Relaxed structures: C2/m NbAs2(20-1) on R32 Ga7Te10(01-12)

6 cells of NbAs2(20-1) on 1 of Ga7Te10(01-12), with [010] along [01-1-1]; the film is strained by +4.9% and +0.1% in the plane and −1.1% along its normal. The learned potential PET-MAD placed the film on the substrate, for up to three pairs of terminations. DFT then relaxed up to 6 Å on each side of the interface, with the rest of the substrate held and the rest of the film rigid, and the same atoms of each slab alone.

The interface (72 As, 56 Ga, 36 Nb and 80 Te atoms), relaxed in r2SCAN+rVV10:
244
Lattice="10.2237 0 0 0 14.3833 0 0 0 56" pbc="T T F"
Te 0.302 5.993 7.04
Ga 4.647 3.674 7.935
Te 7.864 12.611 7.871
Ga 9.065 10.288 8.151
Te 8.714 2.454 8.282
Te 7.324 8.446 8.263
Te 1.292 10.125 8.538
Te 4.728 0.679 8.642
Ga 9.472 0.109 8.725
Ga 1.19 7.513 8.793
Te 3.774 7.214 9.38
Te 2.015 3.575 9.511
Ga 6.684 1.876 9.858
Te 4.523 11.44 10.011
Te 1.132 13.74 10.318
Ga 6.935 12.198 10.413
Ga 2.994 1.349 10.501
Te 6.25 4.316 10.685
Ga 8.119 8.37 10.724
Ga 3.726 4.992 10.853
Te 10.017 6.6 10.986
Ga 4.259 9.128 11.14
Te 8.829 10.8 11.665
Te 7.218 0.077 11.789
Ga 9.834 0.29 12.33
Te 9.843 2.925 12.381
Te 6.194 7.913 12.497
Te 2.182 9.566 12.774
Te 3.702 1.228 13.005
Ga 1.039 7.192 13.242
Te 3.054 5.436 13.4
Ga 1.985 3.023 13.634
Ga 7.157 10.139 13.624
Te 5.43 11.927 14.246
Te 0.318 13.109 14.246
Ga 8.876 3.023 14.858
Ga 3.703 10.139 14.868
Te 7.806 5.436 15.091
Ga 9.821 7.192 15.249
Te 7.158 1.228 15.487
Te 8.678 9.566 15.717
Te 4.666 7.913 15.995
Te 1.009 2.889 16.115
Ga 1.062 0.242 16.198
Te 3.673 0 16.693
Te 2.024 10.773 16.844
Te 4.481 4.233 17.235
Ga 6.587 9.157 17.329
Te 0.924 6.572 17.491
Ga 6.927 4.984 17.573
Ga 2.798 8.413 17.836
Ga 7.956 1.222 17.922
Ga 3.827 12.176 18.184
Te 9.83 13.764 18.267
Ga 4.167 1.965 18.429
Te 6.273 11.425 18.523
Te 8.73 3.581 18.914
Te 7.081 7.192 19.065
Ga 9.692 7.434 19.559
Te 9.745 10.081 19.643
Te 6.088 0.721 19.763
Te 2.076 2.375 20.04
Te 3.596 8.42 20.271
Ga 0.933 0 20.508
Te 2.948 12.628 20.666
Ga 7.051 2.947 20.89
Ga 1.878 10.214 20.899
Te 5.324 4.735 21.512
Te 0.212 5.918 21.512
Ga 3.597 2.947 22.134
Ga 8.77 10.214 22.124
Te 7.7 12.628 22.357
Ga 9.715 0 22.515
Te 7.052 8.42 22.753
Te 8.572 2.375 22.983
Te 4.56 0.721 23.261
Te 0.903 10.081 23.381
Ga 0.956 7.434 23.464
Te 3.567 7.192 23.958
Te 1.918 3.581 24.11
Te 4.375 11.425 24.501
Ga 6.481 1.965 24.595
Ga 6.821 12.176 24.839
Te 0.818 13.764 24.757
Ga 2.692 1.222 25.102
Ga 7.85 8.413 25.188
Ga 3.721 4.984 25.45
Te 9.724 6.572 25.533
Ga 4.061 9.157 25.695
Te 6.167 4.233 25.788
Te 8.624 10.773 26.18
Te 6.975 0 26.331
Ga 9.586 0.242 26.825
Te 9.639 2.889 26.909
Te 5.982 7.913 27.028
Te 1.97 9.566 27.306
Te 3.49 1.228 27.537
Ga 0.827 7.192 27.774
Te 2.842 5.436 27.932
Ga 1.772 3.023 28.165
Ga 6.945 10.139 28.156
Te 5.218 11.927 28.778
Te 0.106 13.109 28.778
Ga 8.664 3.023 29.39
Ga 3.491 10.139 29.4
Te 7.594 5.436 29.623
Ga 9.609 7.192 29.781
Te 6.946 1.228 30.019
Te 8.466 9.566 30.249
Te 4.411 7.893 30.532
Ga 0.767 0.26 30.739
Te 0.783 2.911 30.658
Te 3.394 0.031 31.114
Te 1.766 10.73 31.336
Te 4.372 4.153 31.489
Ga 6.386 9.132 31.817
Ga 6.747 5.038 32.079
Te 0.528 6.581 32.281
Ga 2.471 8.319 32.332
Ga 7.688 1.311 32.472
Ga 3.687 12.152 32.454
Ga 3.933 1.984 32.849
Te 9.601 13.905 32.911
Te 6.001 11.325 33.135
Te 8.435 3.644 33.555
Te 6.785 7.227 33.595
Te 9.304 10.243 33.984
Te 5.791 0.721 34.219
Ga 9.292 7.691 34.442
Te 2.063 2.748 34.577
Ga 0.991 0.365 34.836
Te 3.345 8.618 34.809
Te 2.674 12.641 34.9
Te 4.375 5.033 35.031
Ga 6.27 3.212 35.058
Ga 1.37 10.347 35.096
As 9.473 7.095 37.015
As 6.135 7.148 37.105
As 7.8 14.338 37.132
As 4.414 0.046 37.177
As 2.65 7.149 37.199
As 0.861 14.316 37.233
As 2.619 3.145 37.403
As 9.509 3.245 37.414
As 4.465 10.447 37.415
As 7.745 10.467 37.38
As 6.169 3.204 37.47
As 0.94 10.438 37.458
Nb 4.374 5.161 37.916
Nb 0.915 5.208 37.995
Nb 7.793 5.229 38.04
Nb 2.716 12.416 37.999
Nb 9.426 12.399 38.075
Nb 6.083 12.461 38.067
Nb 2.664 0.938 39.013
Nb 4.409 8.122 38.997
Nb 0.936 8.18 38.976
Nb 7.787 8.151 38.997
Nb 6.102 0.963 39.064
Nb 9.459 0.957 39.057
As 0.921 3.016 39.583
As 4.358 2.994 39.614
As 7.819 3.014 39.626
As 2.715 10.197 39.561
As 6.099 10.202 39.552
As 9.423 10.188 39.63
As 2.656 6.138 39.802
As 6.079 6.16 39.851
As 9.501 6.153 39.858
As 0.968 13.312 39.889
As 7.771 13.349 39.912
As 4.367 13.353 39.885
As 2.668 0.648 41.748
As 0.968 7.837 41.729
As 4.376 7.83 41.736
As 7.778 7.824 41.732
As 9.487 0.64 41.755
As 6.079 0.65 41.761
As 0.966 3.793 41.996
As 4.374 3.793 41.996
As 7.782 3.793 41.996
As 2.67 10.984 41.996
As 6.078 10.984 41.996
As 9.486 10.984 41.996
Nb 2.67 5.823 42.574
Nb 6.078 5.823 42.574
Nb 9.486 5.823 42.574
Nb 0.966 13.014 42.574
Nb 4.374 13.014 42.574
Nb 7.782 13.014 42.574
Nb 0.965 1.595 43.636
Nb 4.373 1.595 43.636
Nb 7.781 1.595 43.636
Nb 2.669 8.787 43.636
Nb 6.077 8.787 43.636
Nb 9.485 8.787 43.636
As 2.671 3.625 44.215
As 6.079 3.625 44.215
As 9.487 3.625 44.215
As 0.967 10.816 44.215
As 4.375 10.816 44.215
As 7.783 10.816 44.215
As 0.965 6.733 44.457
As 4.373 6.733 44.457
As 7.781 6.733 44.457
As 2.669 13.924 44.457
As 6.077 13.924 44.457
As 9.485 13.924 44.457
As 0.966 1.317 46.3
As 4.374 1.317 46.3
As 7.782 1.317 46.3
As 2.67 8.509 46.3
As 6.078 8.509 46.3
As 9.486 8.509 46.3
As 2.668 4.42 46.635
As 6.076 4.42 46.635
As 9.483 4.42 46.635
As 0.964 11.611 46.635
As 4.372 11.611 46.635
As 7.78 11.611 46.635
Nb 0.965 6.476 47.174
Nb 4.373 6.476 47.174
Nb 7.781 6.476 47.174
Nb 2.669 13.668 47.174
Nb 6.077 13.668 47.174
Nb 9.485 13.668 47.174
Nb 2.667 2.2 48.16
Nb 6.075 2.2 48.16
Nb 9.482 2.2 48.16
Nb 0.963 9.391 48.16
Nb 4.371 9.391 48.16
Nb 7.779 9.391 48.16
As 0.969 4.186 48.722
As 4.377 4.186 48.722
As 7.785 4.186 48.722
As 2.673 11.378 48.722
As 6.081 11.378 48.722
As 9.489 11.378 48.722
As 0.966 0.312 49.016
As 4.374 0.312 49.016
As 7.782 0.312 49.016
As 2.67 7.504 49.016
As 6.078 7.504 49.016
As 9.486 7.504 49.016

The strained slab of C2/m NbAs2(20-1) alone (72 As and 36 Nb atoms), relaxed in r2SCAN+rVV10:
108
Lattice="10.2237 0 0 0 14.3833 0 0 0 25.6" pbc="T T F"
As 2.723 7.103 6.814
As 6.131 7.103 6.814
As 9.539 7.103 6.814
As 1.019 14.294 6.814
As 4.427 14.294 6.814
As 7.835 14.294 6.814
As 2.723 3.234 7.126
As 6.131 3.234 7.126
As 9.539 3.234 7.126
As 1.019 10.426 7.126
As 4.427 10.426 7.127
As 7.835 10.426 7.126
Nb 1.019 5.23 7.755
Nb 4.427 5.23 7.755
Nb 7.835 5.23 7.755
Nb 2.723 12.422 7.755
Nb 6.131 12.422 7.755
Nb 9.539 12.422 7.755
Nb 2.723 0.902 8.702
Nb 6.131 0.902 8.702
Nb 9.539 0.902 8.702
Nb 1.019 8.094 8.702
Nb 4.427 8.094 8.702
Nb 7.835 8.094 8.702
As 1.019 2.974 9.206
As 4.427 2.974 9.206
As 7.835 2.975 9.206
As 2.723 10.166 9.206
As 6.131 10.166 9.206
As 9.539 10.166 9.206
As 2.723 6.146 9.587
As 6.13 6.146 9.587
As 9.538 6.146 9.587
As 1.019 13.337 9.587
As 4.427 13.337 9.587
As 7.835 13.337 9.587
As 2.723 0.644 11.438
As 6.131 0.644 11.438
As 9.539 0.644 11.438
As 1.019 7.836 11.438
As 4.427 7.836 11.438
As 7.835 7.836 11.438
As 1.019 3.788 11.692
As 4.427 3.788 11.692
As 7.835 3.788 11.692
As 2.723 10.98 11.692
As 6.131 10.98 11.692
As 9.539 10.98 11.692
Nb 2.723 5.819 12.27
Nb 6.131 5.819 12.27
Nb 9.539 5.819 12.27
Nb 1.019 13.01 12.27
Nb 4.427 13.01 12.27
Nb 7.835 13.01 12.27
Nb 1.018 1.591 13.332
Nb 4.426 1.591 13.332
Nb 7.834 1.591 13.332
Nb 2.723 8.783 13.332
Nb 6.13 8.783 13.332
Nb 9.538 8.783 13.332
As 2.724 3.621 13.912
As 6.132 3.621 13.912
As 9.54 3.621 13.912
As 1.02 10.812 13.912
As 4.428 10.812 13.912
As 7.836 10.812 13.912
As 1.018 6.728 14.153
As 4.426 6.728 14.153
As 7.834 6.728 14.153
As 2.722 13.92 14.153
As 6.13 13.92 14.153
As 9.538 13.92 14.153
As 1.019 1.313 15.996
As 4.427 1.313 15.996
As 7.835 1.313 15.996
As 2.723 8.505 15.996
As 6.131 8.505 15.996
As 9.539 8.505 15.996
As 2.721 4.416 16.332
As 6.129 4.416 16.332
As 9.537 4.416 16.332
As 1.017 11.607 16.332
As 4.425 11.607 16.332
As 7.833 11.607 16.332
Nb 1.018 6.472 16.87
Nb 4.426 6.472 16.87
Nb 7.834 6.472 16.87
Nb 2.722 13.663 16.87
Nb 6.13 13.663 16.87
Nb 9.538 13.663 16.87
Nb 2.72 2.195 17.857
Nb 6.128 2.195 17.857
Nb 9.536 2.195 17.857
Nb 1.016 9.387 17.857
Nb 4.424 9.387 17.857
Nb 7.832 9.387 17.857
As 1.022 4.182 18.418
As 4.43 4.182 18.418
As 7.838 4.182 18.418
As 2.726 11.374 18.418
As 6.134 11.374 18.418
As 9.542 11.374 18.418
As 1.019 0.308 18.712
As 4.427 0.308 18.712
As 7.835 0.308 18.712
As 2.723 7.5 18.712
As 6.131 7.5 18.712
As 9.539 7.5 18.712
